Relaxed structures from a DFT study of interstitial H in amorphous In-Zn oxide (In:Zn = 1:5)

They can include metastable forms and reference structures, such as a clean host or a free molecule. Learned potentials proposed many of the starting structures, and made any amorphous part.

A periodic cell (HIn12O78Zn60, charge +1), relaxed in HSE06:
151
Lattice="12.2385 0 0 0 12.2385 0 0 0 12.2385" pbc="T T T"
Zn 7.605 3.392 0.031
Zn 6.15 6.483 0.037
Zn 6.013 9.875 0.004
O 11.326 3.04 0.135
O 2.081 1.658 0.218
Zn 10.216 4.822 0.33
Zn 0.806 6.614 0.458
O 12.045 8.647 0.451
Zn 1.159 0.053 0.74
Zn 6.326 0.202 0.677
Zn 4.132 2.027 0.712
Zn 0.908 3.147 0.698
O 1.894 4.875 0.706
In 10.088 1.532 0.907
O 6.488 2.093 0.869
O 11.439 12.08 1.155
O 8.958 3.714 1.404
O 4.493 0.192 1.485
O 11.414 5.93 1.567
Zn 3.713 10.63 1.601
O 6.844 10.71 1.702
Zn 1.063 9.259 1.842
Zn 10.886 7.842 1.886
O 8.956 8.136 1.937
Zn 8.726 10.119 1.869
O 6.031 6.268 2.045
In 4.025 7.188 1.978
O 1.936 7.5 1.96
O 1.886 10.994 2.198
O 4.277 3.1 2.405
Zn 2.683 4.201 2.454
Zn 7.407 2.106 2.557
O 0.975 3.271 2.707
Zn 5.599 4.458 2.655
O 9.12 1.214 2.751
O 4.408 9.06 2.797
Zn 7.58 7.175 2.922
Zn 11.851 4.629 2.969
O 11.7 9.338 3.038
Zn 11.191 11.282 2.96
Zn 8.898 4.511 3.069
Zn 4.455 1.137 3.214
O 3.546 5.704 3.528
In 6.069 10.341 3.621
Zn 1.691 6.671 3.718
O 9.326 10.688 3.661
O 6.373 0.905 3.824
O 7.061 3.789 3.784
Zn 0.998 1.827 3.963
O 11.705 0.615 4.077
O 10.421 3.905 4.133
O 2.827 1.024 4.234
Zn 10.281 2.024 4.179
O 8.691 6.099 4.178
O 7.1 8.592 4.185
Zn 2.169 11.463 4.198
Zn 8.268 0.012 4.399
O 0.25 5.713 4.542
O 4.303 10.93 4.647
Zn 3.599 9.108 4.69
Zn 0.175 8.981 4.773
O 1.95 8.148 4.975
Zn 6.269 2.338 5.078
Zn 10.56 5.979 5.102
In 9.117 9.143 5.102
Zn 4.386 5.099 5.317
O 0.723 10.771 5.367
O 7.06 11.069 5.508
O 10.868 7.96 5.555
O 9.497 0.951 5.666
O 1.189 2.592 5.731
O 4.681 3.214 5.692
In 7.772 4.843 5.681
Zn 3.069 2.245 5.815
Zn 6.279 7.857 5.835
Zn 0.989 4.51 5.863
In 11.234 12.001 6.011
O 6.047 5.93 6.15
Zn 5.232 11.62 6.246
O 4.356 8.224 6.33
O 7.45 2.954 6.548
O 2.811 5.221 6.475
Zn 2.592 7.139 6.56
O 9.499 5.428 6.747
O 7.931 8.452 6.75
O 9.894 10.474 6.711
Zn 8.707 1.596 7.306
Zn 11.832 7.923 7.275
Zn 1.252 10.781 7.291
O 3.131 10.965 7.298
O 5.165 0.952 7.373
O 0.097 4.171 7.548
In 7.826 10.554 7.493
O 0.208 0.272 7.643
Zn 0.644 2.236 7.714
Zn 5.836 2.794 7.69
Zn 8.96 7.08 7.734
O 1.231 7.1 7.923
Zn 3.336 0.465 8.046
Zn 10.402 4.214 7.968
O 2.68 2.271 8.094
Zn 3.284 4.186 8.067
In 4.216 9.341 8.12
O 5.805 10.65 8.125
Zn 5.828 6.149 8.245
O 0.158 9.6 8.314
O 8.033 0.145 8.591
O 9.908 2.435 8.587
O 5.131 4.405 8.566
Zn 10.417 9.746 8.603
O 10.49 7.742 8.701
O 7.622 6.468 8.993
H 10.118 12.162 9.014
In 0.754 5.418 9.126
O 5.205 7.806 9.226
In 5.875 0.2 9.364
O 8.409 9.656 9.382
O 6.52 2.185 9.599
Zn 1.127 8.441 9.555
O 10.527 11.523 9.619
Zn 0.113 0.065 9.719
Zn 7.094 8.259 9.727
O 2.873 9.221 9.737
O 0.436 1.987 9.845
O 2.404 4.462 9.828
O 11.072 4.945 9.755
Zn 8.455 2.066 9.949
O 3.676 0.29 10.013
In 2.48 2.187 10.36
Zn 11.025 3.042 10.367
Zn 5.572 3.697 10.36
Zn 8.318 5.372 10.38
Zn 10.899 6.853 10.393
O 0.636 6.931 10.698
In 8.617 11.292 10.726
Zn 2.865 10.907 10.825
O 9.021 3.681 10.919
Zn 4.025 8.146 10.896
O 0.92 11.267 11.21
O 6.536 11.489 11.179
O 4.057 3.171 11.4
O 6.639 4.892 11.432
O 8.967 0.93 11.532
Zn 3.213 4.994 11.548
O 9.472 6.485 11.607
O 6.88 8.219 11.729
O 4.139 6.671 12.127
O 4.069 9.82 12.088
Zn 8.814 8.175 12.198
O 9.472 10.083 12.23
Zn 11.476 10.41 12.169

A periodic cell (HIn12O78Zn60, charge -1), relaxed in r2SCAN:
151
Lattice="12.2385 0 0 0 12.2385 0 0 0 12.2385" pbc="T T T"
Zn 6.171 6.45 0.086
O 9.352 10.126 0.087
O 11.294 3.21 0.245
Zn 7.576 3.54 0.211
O 2.073 1.698 0.276
Zn 10.096 5.027 0.416
Zn 0.829 6.635 0.428
O 12.036 8.712 0.377
Zn 1.228 0.017 0.709
Zn 4.288 2.008 0.694
Zn 0.909 3.19 0.727
O 1.918 4.898 0.712
In 10.291 1.442 0.783
Zn 6.466 0.078 0.916
O 6.539 2.085 0.884
O 11.503 12.008 1.125
O 8.397 4.851 1.399
O 4.54 0.225 1.585
O 11.458 5.999 1.557
O 6.741 10.377 1.551
Zn 3.782 10.629 1.579
Zn 1.079 9.319 1.729
Zn 10.904 7.91 1.839
O 1.913 7.535 1.923
Zn 8.658 10.122 1.926
In 4.007 7.206 1.977
O 8.99 8.127 1.982
O 5.961 6.277 2.081
O 1.941 11.003 2.179
O 4.307 3.132 2.4
O 9.352 2.06 2.501
Zn 2.704 4.227 2.465
Zn 7.428 1.962 2.618
Zn 5.733 4.423 2.575
O 0.98 3.317 2.741
O 4.368 9.08 2.806
Zn 7.638 7.064 2.869
Zn 11.238 11.213 2.916
Zn 11.867 4.695 2.953
O 11.783 9.319 3.01
O 7.126 0.141 3.121
Zn 8.965 4.326 3.066
Zn 4.345 1.238 3.258
O 3.465 5.741 3.557
In 6.106 10.43 3.57
Zn 1.649 6.723 3.689
O 9.412 10.666 3.689
O 7.028 3.607 3.805
Zn 0.905 1.826 3.943
O 11.634 0.59 4.037
O 7.106 8.598 4.132
O 2.698 1.05 4.236
Zn 10.319 2.066 4.215
O 10.472 3.979 4.205
O 8.631 6.05 4.239
Zn 2.209 11.434 4.175
H 5.43 1 4.542
O 0.252 5.749 4.551
O 4.287 10.954 4.648
Zn 8.334 12.139 4.583
Zn 3.61 9.123 4.664
Zn 0.186 8.992 4.772
O 1.953 8.17 4.981
Zn 6.093 2.343 5.075
Zn 10.517 5.955 5.086
In 9.102 9.062 5.072
Zn 4.311 5.122 5.289
O 0.733 10.793 5.35
O 10.877 7.93 5.505
O 7.013 11.067 5.609
O 9.501 0.993 5.687
O 1.062 2.577 5.739
In 7.751 4.791 5.694
Zn 6.275 7.821 5.748
Zn 2.955 2.258 5.827
O 4.552 3.268 5.802
Zn 0.93 4.512 5.862
In 11.211 11.959 6.006
O 6.002 5.901 6.122
O 4.36 8.207 6.29
Zn 5.195 11.654 6.269
O 7.389 2.871 6.504
O 2.742 5.217 6.49
Zn 2.589 7.139 6.543
O 7.902 8.396 6.731
O 9.888 10.433 6.715
O 9.483 5.419 6.759
Zn 11.848 7.919 7.209
Zn 1.277 10.839 7.28
O 3.155 10.998 7.284
Zn 8.685 1.557 7.386
O 5.16 0.953 7.451
In 7.811 10.491 7.527
O 0.065 4.168 7.569
O 0.135 0.268 7.676
Zn 0.55 2.227 7.749
Zn 5.818 2.786 7.705
Zn 8.96 7.076 7.737
O 1.236 7.093 7.914
Zn 3.253 4.144 8.047
Zn 10.372 4.263 8.004
Zn 3.333 0.483 8.081
O 2.583 2.248 8.11
In 4.222 9.319 8.09
Zn 5.807 6.119 8.203
O 0.209 9.576 8.198
O 5.791 10.634 8.2
O 8.043 0.096 8.615
O 9.813 2.534 8.628
O 5.09 4.387 8.562
O 10.521 7.737 8.642
Zn 10.479 9.756 8.66
O 7.616 6.392 8.953
In 0.759 5.42 9.13
O 5.191 7.75 9.191
In 5.908 0.204 9.423
O 8.393 9.583 9.38
Zn 1.136 8.465 9.506
O 6.563 2.216 9.596
Zn 12.168 0.065 9.738
Zn 7.093 8.186 9.7
O 2.889 9.211 9.714
O 2.391 4.419 9.85
O 11.055 4.993 9.778
O 0.328 1.989 9.905
O 3.714 0.328 10.039
Zn 8.452 2.166 10.044
O 10.758 11.049 10.091
Zn 5.554 3.682 10.349
In 2.419 2.151 10.41
Zn 8.315 5.394 10.417
Zn 10.93 6.934 10.373
Zn 11.002 3.136 10.459
In 8.706 11.307 10.649
O 0.671 6.961 10.683
Zn 2.91 10.916 10.805
Zn 4.022 8.113 10.872
O 9.038 3.738 11.111
O 1.066 11.358 11.182
O 6.611 11.553 11.232
O 9.113 0.956 11.441
O 4.062 3.145 11.412
O 6.59 4.903 11.369
Zn 3.241 4.979 11.547
O 9.471 6.624 11.521
O 6.857 8.142 11.669
Zn 11.404 10.391 11.882
O 4.134 6.661 12.114
O 4.067 9.82 12.052
Zn 6.023 9.846 12.057
Zn 8.77 8.247 12.224

A periodic cell (HIn12O78Zn60, charge -1), relaxed in HSE06:
151
Lattice="12.2385 0 0 0 12.2385 0 0 0 12.2385" pbc="T T T"
Zn 6.157 6.442 0.086
O 9.338 10.125 0.088
O 11.293 3.19 0.235
Zn 7.59 3.525 0.191
O 2.067 1.7 0.26
Zn 10.095 5.022 0.415
Zn 0.826 6.629 0.432
O 12.027 8.712 0.373
Zn 1.229 0.011 0.695
Zn 4.258 2.01 0.688
Zn 0.905 3.188 0.731
O 1.916 4.893 0.711
In 10.295 1.435 0.77
Zn 6.438 0.084 0.903
O 6.543 2.082 0.882
O 11.504 12.013 1.124
O 8.408 4.814 1.393
O 4.526 0.222 1.576
O 11.457 5.994 1.557
O 6.732 10.394 1.566
Zn 3.787 10.613 1.581
Zn 1.072 9.306 1.727
Zn 10.899 7.909 1.833
O 1.919 7.529 1.924
Zn 8.647 10.105 1.933
In 4.004 7.196 1.979
O 8.98 8.117 1.972
O 5.956 6.271 2.08
O 1.944 10.992 2.167
O 4.306 3.131 2.389
O 9.359 2.011 2.488
Zn 2.707 4.228 2.461
Zn 7.441 1.939 2.603
Zn 5.75 4.404 2.556
O 0.983 3.318 2.739
O 4.375 9.059 2.805
Zn 7.626 7.081 2.889
Zn 11.241 11.222 2.92
Zn 11.867 4.692 2.962
O 11.779 9.321 3.002
Zn 8.937 4.325 3.08
O 7.099 0.142 3.161
Zn 4.336 1.233 3.247
O 3.464 5.743 3.556
In 6.108 10.439 3.579
Zn 1.655 6.725 3.698
O 9.414 10.66 3.693
O 7.033 3.595 3.797
O 11.643 0.595 4.05
Zn 0.913 1.838 3.957
O 7.115 8.618 4.144
O 2.697 1.043 4.24
Zn 10.312 2.059 4.202
O 10.463 3.974 4.188
O 8.61 6.036 4.243
Zn 2.201 11.435 4.159
H 5.418 1.006 4.551
O 0.243 5.754 4.553
O 4.293 10.942 4.639
Zn 8.334 12.123 4.596
Zn 3.625 9.106 4.666
Zn 0.176 8.996 4.763
O 1.948 8.178 4.981
Zn 6.089 2.361 5.076
Zn 10.502 5.96 5.081
In 9.1 9.093 5.099
Zn 4.312 5.135 5.305
O 0.721 10.797 5.342
O 10.861 7.946 5.507
O 7.017 11.057 5.629
O 9.507 0.99 5.683
O 1.083 2.597 5.742
In 7.746 4.798 5.707
Zn 2.969 2.251 5.822
O 4.55 3.281 5.808
Zn 6.285 7.835 5.763
Zn 0.939 4.527 5.872
In 11.213 11.969 6.007
O 6.014 5.912 6.126
O 4.359 8.215 6.308
Zn 5.196 11.652 6.266
O 7.39 2.889 6.504
O 2.749 5.235 6.5
Zn 2.575 7.153 6.549
O 7.909 8.414 6.74
O 9.884 10.455 6.716
O 9.477 5.422 6.758
Zn 11.83 7.923 7.22
Zn 1.276 10.838 7.262
O 3.155 10.995 7.294
Zn 8.691 1.563 7.375
O 5.168 0.95 7.452
In 7.808 10.503 7.542
O 0.074 4.173 7.574
O 0.136 0.268 7.663
Zn 0.571 2.229 7.748
Zn 5.826 2.783 7.71
Zn 8.958 7.079 7.74
O 1.217 7.086 7.913
Zn 3.257 4.141 8.049
Zn 10.384 4.264 7.997
Zn 3.357 0.475 8.102
O 2.596 2.242 8.116
In 4.23 9.331 8.096
Zn 5.811 6.118 8.216
O 0.21 9.577 8.192
O 5.791 10.64 8.213
O 8.044 0.102 8.616
O 9.819 2.536 8.614
O 5.093 4.386 8.565
O 10.509 7.754 8.652
Zn 10.481 9.772 8.658
O 7.618 6.397 8.959
In 0.76 5.423 9.131
O 5.192 7.761 9.187
In 5.92 0.205 9.423
O 8.383 9.6 9.381
Zn 1.144 8.461 9.494
O 6.566 2.207 9.597
Zn 12.173 0.06 9.732
Zn 7.092 8.19 9.699
O 2.897 9.206 9.706
O 2.383 4.425 9.841
O 11.067 4.995 9.771
O 0.342 1.986 9.9
O 3.727 0.332 10.049
Zn 8.464 2.151 10.028
O 10.753 11.052 10.098
Zn 5.557 3.67 10.349
In 2.42 2.15 10.402
Zn 11.005 3.138 10.449
Zn 8.309 5.4 10.434
Zn 10.933 6.931 10.368
O 0.673 6.958 10.678
In 8.708 11.305 10.655
Zn 2.918 10.912 10.797
Zn 4.035 8.118 10.873
O 9.039 3.73 11.087
O 1.075 11.357 11.173
O 6.618 11.554 11.225
O 9.124 0.948 11.436
O 4.05 3.144 11.397
O 6.587 4.896 11.371
Zn 3.228 4.976 11.543
O 9.477 6.623 11.521
O 6.847 8.139 11.666
Zn 11.392 10.395 11.889
O 4.079 9.82 12.045
O 4.127 6.662 12.121
Zn 6.035 9.851 12.068
Zn 8.758 8.241 12.223

A periodic cell (HIn12O78Zn60, charge -1), relaxed in r2SCAN:
151
Lattice="12.2385 0 0 0 12.2385 0 0 0 12.2385" pbc="T T T"
Zn 7.694 3.312 0.005
Zn 6.081 9.842 0.011
O 11.412 3.074 0.132
O 9.356 10.061 0.068
O 2.089 1.638 0.196
Zn 6.192 6.423 0.181
Zn 10.261 4.827 0.305
Zn 0.803 6.62 0.391
O 11.95 8.666 0.35
Zn 4.135 1.94 0.616
Zn 1.173 0.004 0.674
Zn 6.436 0.177 0.74
Zn 0.98 3.15 0.696
O 1.906 4.904 0.691
In 10.17 1.555 0.935
O 6.578 2.057 0.886
O 11.463 12.059 1.107
O 4.54 0.132 1.378
O 9.058 3.683 1.4
Zn 3.724 10.583 1.513
O 11.429 5.954 1.553
Zn 0.993 9.292 1.686
O 6.855 10.674 1.717
Zn 10.859 7.856 1.84
In 3.981 7.113 1.936
O 1.881 7.536 1.875
Zn 8.74 10.095 1.909
O 8.925 8.082 1.978
O 1.901 10.936 2.093
O 4.237 3.073 2.206
O 5.972 6.152 2.162
Zn 2.692 4.181 2.463
Zn 7.431 2.134 2.612
O 9.126 1.167 2.741
O 0.95 3.309 2.697
O 4.408 8.997 2.711
Zn 7.528 7.111 2.928
Zn 11.165 11.28 2.887
Zn 5.516 4.274 2.988
Zn 8.926 4.567 3.021
Zn 11.825 4.644 2.953
O 11.689 9.341 2.983
Zn 4.491 1.138 3.09
O 3.394 5.764 3.52
Zn 1.575 6.701 3.62
In 6.024 10.298 3.589
O 9.323 10.686 3.688
O 6.369 0.899 3.785
O 2.721 1.004 3.83
O 7.237 3.756 3.79
Zn 0.932 1.816 3.902
O 11.652 0.617 4.049
O 10.424 3.902 4.145
Zn 2.167 11.442 4.078
Zn 10.228 2.028 4.164
O 8.704 6.113 4.194
O 7.07 8.556 4.178
Zn 8.193 0.002 4.36
O 4.189 10.86 4.518
O 0.242 5.698 4.558
Zn 3.542 9.044 4.573
Zn 0.167 9.008 4.722
O 4.698 3.47 4.843
O 1.911 8.119 4.941
Zn 10.557 5.96 5.104
In 9.084 9.107 5.092
Zn 6.07 2.14 5.3
Zn 4.359 5.272 5.305
O 0.74 10.789 5.307
Zn 3.235 2.227 5.387
O 10.863 7.957 5.502
O 6.997 11.04 5.49
O 9.435 0.931 5.638
In 7.752 4.765 5.648
O 1.373 2.578 5.661
Zn 1.085 4.483 5.811
Zn 6.262 7.858 5.837
In 11.19 11.963 5.971
Zn 5.114 11.539 6.134
O 4.596 1.127 6.208
O 6.057 5.933 6.181
O 4.341 8.248 6.281
O 2.868 5.218 6.545
Zn 2.596 7.151 6.531
O 7.383 2.885 6.607
O 9.474 5.416 6.736
O 9.871 10.455 6.737
O 7.901 8.444 6.759
Zn 11.831 7.972 7.2
Zn 1.299 10.879 7.24
Zn 8.766 1.531 7.326
O 3.168 11.039 7.292
O 0.141 4.127 7.475
In 7.797 10.577 7.502
O 0.152 0.287 7.601
Zn 0.729 2.202 7.636
Zn 8.964 7.084 7.725
Zn 3.566 0.601 7.907
Zn 10.453 4.237 7.919
O 1.218 7.121 7.855
Zn 6.193 2.807 8.097
Zn 3.369 4.104 8.085
In 4.246 9.398 8.09
O 5.754 10.848 8.054
H 5.301 1.396 8.206
O 2.68 2.275 8.205
Zn 5.856 6.166 8.234
O 0.217 9.616 8.183
O 9.924 2.488 8.523
O 8.03 0.172 8.639
O 5.215 4.398 8.623
O 10.51 7.762 8.657
Zn 10.474 9.777 8.652
In 0.814 5.433 9.041
O 7.651 6.449 9.006
O 5.26 7.84 9.172
O 8.357 9.653 9.361
Zn 1.136 8.485 9.485
In 5.937 0.27 9.578
Zn 12.2 0.051 9.684
O 11.13 4.987 9.687
O 2.91 9.182 9.7
O 0.39 1.951 9.816
O 2.443 4.5 9.805
Zn 7.132 8.231 9.772
O 3.755 0.27 9.989
Zn 8.681 2.077 9.986
O 6.745 2.277 9.974
O 10.764 11.072 10.077
In 2.456 2.1 10.341
Zn 11.136 3.11 10.369
Zn 8.382 5.382 10.385
Zn 10.949 6.897 10.361
Zn 5.595 3.783 10.502
O 0.684 6.966 10.643
In 8.745 11.31 10.683
Zn 2.931 10.9 10.771
Zn 4.075 8.111 10.861
O 9.174 3.747 10.958
O 1.068 11.302 11.153
O 6.649 11.462 11.239
O 4.046 3.138 11.353
O 9.095 0.948 11.53
O 6.763 4.906 11.505
Zn 3.214 4.973 11.527
O 9.535 6.521 11.587
O 6.877 8.144 11.763
Zn 11.42 10.407 11.876
O 4.146 9.783 12.014
O 4.186 6.625 12.083
Zn 8.825 8.172 12.213

A periodic cell (HIn12O78Zn60, charge -1), relaxed in HSE06:
151
Lattice="12.2385 0 0 0 12.2385 0 0 0 12.2385" pbc="T T T"
Zn 7.698 3.33 0.018
Zn 6.088 9.847 0.009
O 11.403 3.059 0.13
O 9.334 10.063 0.067
O 2.072 1.638 0.181
Zn 6.172 6.418 0.176
Zn 10.259 4.825 0.305
Zn 0.799 6.619 0.399
O 11.941 8.674 0.352
Zn 4.092 1.94 0.612
Zn 6.42 0.179 0.736
Zn 0.968 3.149 0.702
O 1.9 4.898 0.693
Zn 1.167 12.231 0.66
In 10.168 1.547 0.915
O 6.607 2.05 0.893
O 11.459 12.061 1.106
O 4.533 0.138 1.373
O 9.061 3.694 1.4
Zn 3.731 10.579 1.515
O 11.43 5.951 1.557
Zn 0.987 9.283 1.69
O 6.834 10.67 1.733
Zn 10.855 7.858 1.835
In 3.977 7.111 1.936
O 1.886 7.533 1.877
Zn 8.719 10.081 1.912
O 8.919 8.075 1.97
O 1.906 10.928 2.084
O 4.244 3.072 2.192
O 5.968 6.159 2.157
Zn 2.699 4.18 2.456
Zn 7.45 2.123 2.617
O 9.154 1.172 2.723
O 0.958 3.308 2.699
O 4.412 8.98 2.717
Zn 7.529 7.112 2.94
Zn 11.163 11.291 2.891
Zn 5.521 4.274 2.979
Zn 8.933 4.541 3.038
Zn 11.835 4.642 2.963
O 11.687 9.346 2.98
Zn 4.503 1.146 3.08
O 3.401 5.767 3.512
Zn 1.588 6.703 3.631
In 6.023 10.277 3.598
O 9.316 10.679 3.689
O 6.384 0.9 3.791
O 2.731 1.003 3.832
O 7.237 3.75 3.798
Zn 0.945 1.824 3.915
O 11.664 0.617 4.064
O 10.435 3.894 4.146
Zn 2.171 11.443 4.062
Zn 10.234 2.019 4.162
O 8.697 6.098 4.194
O 7.079 8.558 4.188
Zn 8.196 12.234 4.371
O 4.199 10.845 4.511
O 0.24 5.705 4.561
Zn 3.555 9.027 4.582
Zn 0.16 9.018 4.718
O 4.694 3.476 4.824
O 1.907 8.126 4.945
Zn 10.548 5.972 5.1
In 9.083 9.133 5.111
Zn 6.071 2.156 5.289
Zn 4.362 5.265 5.316
O 0.736 10.796 5.302
Zn 3.242 2.222 5.383
O 10.851 7.975 5.505
O 6.996 11.027 5.49
O 9.443 0.925 5.639
In 7.753 4.767 5.647
O 1.384 2.589 5.668
Zn 1.085 4.491 5.825
Zn 6.272 7.857 5.848
In 11.194 11.969 5.974
Zn 5.113 11.547 6.125
O 4.606 1.135 6.211
O 6.07 5.931 6.181
O 4.343 8.248 6.295
O 2.874 5.229 6.549
Zn 2.583 7.156 6.537
O 7.381 2.897 6.602
O 9.468 5.415 6.732
O 9.867 10.474 6.734
O 7.908 8.458 6.762
Zn 11.82 7.974 7.211
Zn 1.301 10.88 7.227
Zn 8.765 1.537 7.321
O 3.172 11.038 7.301
O 0.146 4.131 7.487
In 7.793 10.584 7.506
O 0.149 0.287 7.593
Zn 0.741 2.204 7.641
Zn 8.963 7.084 7.725
Zn 3.582 0.603 7.914
Zn 10.458 4.237 7.918
O 1.203 7.112 7.857
Zn 6.199 2.806 8.098
Zn 3.364 4.113 8.101
In 4.253 9.404 8.089
O 5.756 10.843 8.053
H 5.328 1.363 8.195
O 2.689 2.274 8.218
Zn 5.863 6.157 8.244
O 0.22 9.616 8.177
O 9.914 2.495 8.522
O 8.025 0.171 8.628
O 5.216 4.391 8.625
Zn 10.475 9.788 8.647
O 10.5 7.774 8.661
In 0.805 5.439 9.048
O 7.654 6.45 9.007
O 5.259 7.844 9.163
O 8.346 9.668 9.356
Zn 1.147 8.482 9.475
In 5.947 0.262 9.574
Zn 12.199 0.046 9.683
O 11.132 4.988 9.686
O 2.92 9.179 9.688
O 0.397 1.948 9.815
O 2.432 4.522 9.799
Zn 7.129 8.233 9.762
O 3.767 0.272 9.993
Zn 8.674 2.079 9.989
O 6.739 2.264 9.967
O 10.758 11.069 10.081
In 2.456 2.085 10.335
Zn 11.136 3.11 10.365
Zn 8.373 5.39 10.406
Zn 10.947 6.899 10.357
Zn 5.591 3.759 10.504
O 0.678 6.969 10.643
In 8.745 11.305 10.682
Zn 2.936 10.896 10.76
Zn 4.089 8.118 10.859
O 9.168 3.745 10.955
O 1.074 11.3 11.143
O 6.655 11.469 11.235
O 4.025 3.136 11.341
O 9.117 0.936 11.512
O 6.747 4.901 11.502
Zn 3.196 4.972 11.526
O 9.537 6.526 11.586
O 6.864 8.141 11.752
Zn 11.401 10.412 11.885
O 4.152 9.787 12.012
O 4.172 6.63 12.091
Zn 8.806 8.17 12.216

A periodic cell (HIn12O78Zn60, charge -1), relaxed in r2SCAN:
151
Lattice="12.2385 0 0 0 12.2385 0 0 0 12.2385" pbc="T T T"
O 8.501 0.812 0.036
Zn 8.787 8.084 0.007
Zn 6.036 9.8 0.091
O 9.337 9.978 0.115
O 11.331 3.086 0.168
O 2.067 1.68 0.251
O 11.993 8.71 0.402
Zn 10.296 4.862 0.484
Zn 0.831 6.627 0.451
Zn 1.13 0.039 0.717
Zn 4.106 1.993 0.717
Zn 0.92 3.183 0.741
O 1.928 4.901 0.727
Zn 6.551 0.263 0.776
O 6.375 2.334 1.032
In 10.127 1.552 1.094
O 11.412 12.07 1.122
O 9.011 3.634 1.333
O 4.596 0.174 1.421
O 11.476 5.984 1.63
Zn 3.722 10.647 1.561
Zn 1.036 9.319 1.75
O 6.832 10.629 1.766
O 6.037 6.115 1.947
In 4.017 7.07 1.906
O 1.91 7.543 1.909
Zn 10.89 7.903 1.881
O 8.958 8.046 1.981
Zn 8.717 10.056 1.958
Zn 5.773 4.161 2.22
O 1.9 11.006 2.158
O 4.207 3.067 2.416
Zn 2.704 4.233 2.529
Zn 7.483 2.057 2.59
O 0.996 3.318 2.741
O 4.347 8.938 2.744
Zn 7.581 7.001 2.872
Zn 11.168 11.295 2.949
O 9.139 1.216 3.007
Zn 11.866 4.646 3.028
O 11.702 9.378 3.024
Zn 8.968 4.36 3.07
Zn 4.467 1.042 3.175
O 3.428 5.797 3.563
In 5.972 10.06 3.565
O 7.102 3.831 3.671
Zn 1.608 6.748 3.678
O 9.27 10.724 3.739
O 6.341 0.949 3.849
O 11.812 0.624 3.955
Zn 1.056 1.878 4.006
O 10.491 3.805 4.126
O 8.813 6.03 4.098
O 2.84 1.026 4.161
O 7.124 8.37 4.17
Zn 2.101 11.48 4.165
Zn 10.359 1.919 4.392
Zn 7.994 12.131 4.427
O 4.118 10.896 4.463
O 0.247 5.737 4.596
Zn 3.472 9.091 4.631
Zn 0.106 9.088 4.805
Zn 6.234 2.519 4.944
O 1.845 8.175 5
Zn 10.592 6.085 5.099
In 9.029 9.193 5.191
Zn 4.361 5.262 5.267
O 6.768 10.724 5.386
O 0.672 10.854 5.412
In 7.769 4.989 5.626
O 10.832 8.049 5.588
O 4.72 3.424 5.659
Zn 3.305 2.108 5.788
O 1.405 2.601 5.785
Zn 1.086 4.511 5.858
Zn 6.247 7.971 5.894
Zn 5.069 11.555 6.079
In 11.209 12.178 6.088
O 6.04 6.033 6.167
O 4.303 8.293 6.304
O 7.96 0.443 6.411
O 7.505 3.095 6.432
O 2.823 5.308 6.521
H 7.07 0.797 6.57
Zn 9.219 1.961 6.569
Zn 2.532 7.209 6.595
O 9.518 5.577 6.728
O 4.875 1.091 6.817
O 9.876 10.582 6.796
O 7.882 8.529 6.854
Zn 11.769 8.049 7.313
Zn 1.262 10.825 7.317
O 3.15 10.994 7.269
Zn 5.744 2.87 7.498
O 0.138 4.189 7.534
In 7.863 10.759 7.616
O 0.268 0.296 7.737
Zn 0.689 2.253 7.729
Zn 8.947 7.167 7.801
Zn 10.434 4.326 7.882
O 1.158 7.154 7.942
Zn 3.398 0.498 8.047
Zn 3.255 4.211 8.081
In 4.276 9.408 8.114
O 5.787 10.867 8.106
O 9.92 2.511 8.232
Zn 5.881 6.182 8.24
O 2.69 2.289 8.257
O 0.155 9.663 8.354
O 5.109 4.474 8.546
O 10.477 7.812 8.786
Zn 10.421 9.859 8.84
O 8.008 0.126 9.143
In 0.715 5.45 9.134
O 7.674 6.409 9.066
O 5.296 7.87 9.191
Zn 8.343 2.038 9.269
O 6.326 2.18 9.305
O 8.396 9.693 9.437
In 5.855 0.159 9.619
Zn 1.119 8.48 9.579
O 10.983 4.958 9.735
O 2.909 9.186 9.717
Zn 12.226 0.069 9.755
Zn 7.179 8.255 9.765
O 0.329 2.019 9.881
O 2.364 4.489 9.851
O 3.726 0.262 10.011
O 10.696 11.232 10.245
Zn 5.57 3.685 10.297
In 2.416 2.174 10.398
Zn 10.968 3.048 10.384
Zn 8.424 5.175 10.355
Zn 10.859 6.876 10.44
O 8.97 3.296 10.635
O 0.604 6.948 10.718
Zn 2.917 10.871 10.846
Zn 4.094 8.12 10.862
In 8.652 11.372 10.907
O 1.082 11.34 11.203
O 6.483 11.414 11.341
O 4.075 3.139 11.383
O 6.762 4.715 11.404
Zn 3.223 4.956 11.537
O 9.462 6.353 11.658
O 6.859 8.12 11.753
Zn 11.376 10.421 11.948
O 4.192 6.602 12.044
Zn 7.75 3.024 12.114
O 4.079 9.742 12.098
Zn 6.215 6.329 12.186
